Relaxed structures: In0.25Ga0.75As0.3125P0.6875/In0.25Al0.6875Ga0.0625P on GaAs(001)

Each layer is strained to the substrate's lattice, and an alloy is one quasirandom cell.

Bulk In0.25Al0.6875Ga0.0625P, strained in its (001) plane (11 Al, 1 Ga, 4 In and 16 P atoms), relaxed in r2SCAN+rVV10:
32
Lattice="7.9917 0 0 0 7.9917 0 0 0 10.9411" pbc="T T T"
Al 4.011 4.012 0.668
In 7.973 4.011 0.663
Al 4.009 7.977 0.659
In 7.97 7.976 0.66
P 2.102 7.891 2.029
P 5.879 0.001 2.114
P 5.893 3.996 2.138
P 2.094 4.096 2.054
In 2.044 1.984 3.445
Al 5.945 1.983 3.447
Al 2.043 6.009 3.444
Al 5.947 6.009 3.445
P 0 6.093 4.702
P 7.893 1.9 4.785
P 3.995 5.995 4.837
P 4.095 1.999 4.92
Al 4.012 4.01 6.185
In 7.975 4.014 6.176
Al 4.012 7.979 6.184
Al 7.976 7.976 6.17
P 2.011 0 7.495
P 5.983 7.979 7.523
P 2.104 3.997 7.577
P 5.884 4.003 7.609
Ga 2.047 1.984 8.863
Al 5.951 1.98 8.867
Al 2.05 6.009 8.86
Al 5.952 6.008 8.865
P 0.002 1.999 10.086
P 7.989 5.992 10.054
P 4 1.988 10.28
P 4.011 6.005 10.253

A superlattice of the two layers (16 Al, 6 As, 18 Ga, 14 In and 42 P atoms), relaxed in r2SCAN:
96
Lattice="7.9917 0 0 0 7.9917 0 0 0 33.1471" pbc="T T T"
Ga 0.025 4.011 0.692
In 0.07 7.967 0.662
Ga 3.927 7.971 0.727
Ga 3.969 4.009 0.751
P 6.007 4.023 1.962
P 1.987 3.993 2.119
As 5.915 7.968 2.068
P 2.077 0.003 2.204
Ga 2.009 2.015 3.519
In 5.99 2.072 3.533
Ga 2.013 5.976 3.496
In 5.986 5.92 3.587
P 0.098 2.011 4.941
P 0.127 5.978 4.925
P 3.902 2.022 4.956
P 3.873 5.968 4.956
Ga 0.015 7.977 6.217
Ga 3.981 7.987 6.236
Ga 0.061 4.008 6.261
Ga 3.938 3.999 6.274
P 5.992 4.076 7.495
P 6.002 7.91 7.513
P 2.001 3.989 7.634
As 1.986 0.014 7.666
Ga 5.982 5.978 8.909
In 6.023 2.01 8.971
Ga 1.964 2.073 9.009
Ga 2.001 5.929 8.969
As -0.001 5.896 10.332
P 0.105 2.11 10.418
As 3.984 5.978 10.379
As 3.891 2.008 10.462
In 0.108 0.025 11.819
Ga 0.052 3.977 11.848
Ga 3.964 4.007 11.845
Ga 3.892 7.974 11.808
As 5.888 0.018 13.138
P 5.992 3.974 13.061
P 2.028 4.008 13.26
P 2.117 7.982 13.361
Ga 2.063 2.025 14.649
In 5.951 5.93 14.625
In 5.936 2.061 14.686
Ga 2.057 5.968 14.655
P 0.091 5.981 15.943
P 0.111 2.011 15.974
P 3.922 5.959 16.141
P 3.888 2.031 16.191
Al 3.977 7.971 17.439
In 0.025 4.013 17.494
Al 3.967 4.017 17.522
In 0.014 7.976 17.461
P 5.877 0.001 18.869
P 5.901 3.998 18.924
P 2.092 4.099 18.932
P 2.113 7.886 18.858
Al 5.943 1.979 20.225
Al 5.947 6.016 20.226
In 2.047 1.971 20.276
Al 2.043 6.019 20.282
P 7.979 6.099 21.502
P 7.88 1.898 21.579
P 4.01 5.999 21.639
P 4.112 1.998 21.719
Al 4.019 4.01 22.979
In 7.97 4.015 22.968
Al 4.019 7.98 22.978
Al 7.969 7.979 22.961
P 2.009 0 24.271
P 5.986 7.981 24.307
P 2.105 3.997 24.364
P 5.884 4.003 24.405
Ga 2.047 1.976 25.643
Al 5.954 1.973 25.646
Al 2.047 6.016 25.64
Al 5.955 6.017 25.641
P 7.984 6 26.829
P 7.99 1.99 26.862
P 4.006 1.968 27.05
P 4.016 6.026 27.02
Al 4.017 4.013 28.323
In 7.95 4.011 28.363
Al 4.014 7.975 28.405
In 7.96 7.975 28.386
P 2.11 4.1 29.677
P 5.858 3.994 29.82
P 2.088 7.89 29.756
P 5.889 0 29.878
In 2.047 2.031 31.101
Al 2.042 5.96 31.109
Al 5.93 2.019 31.174
Al 5.934 5.97 31.169
P 0.023 5.88 32.365
P 7.917 2.105 32.452
P 3.954 5.982 32.532
P 4.051 2.002 32.619
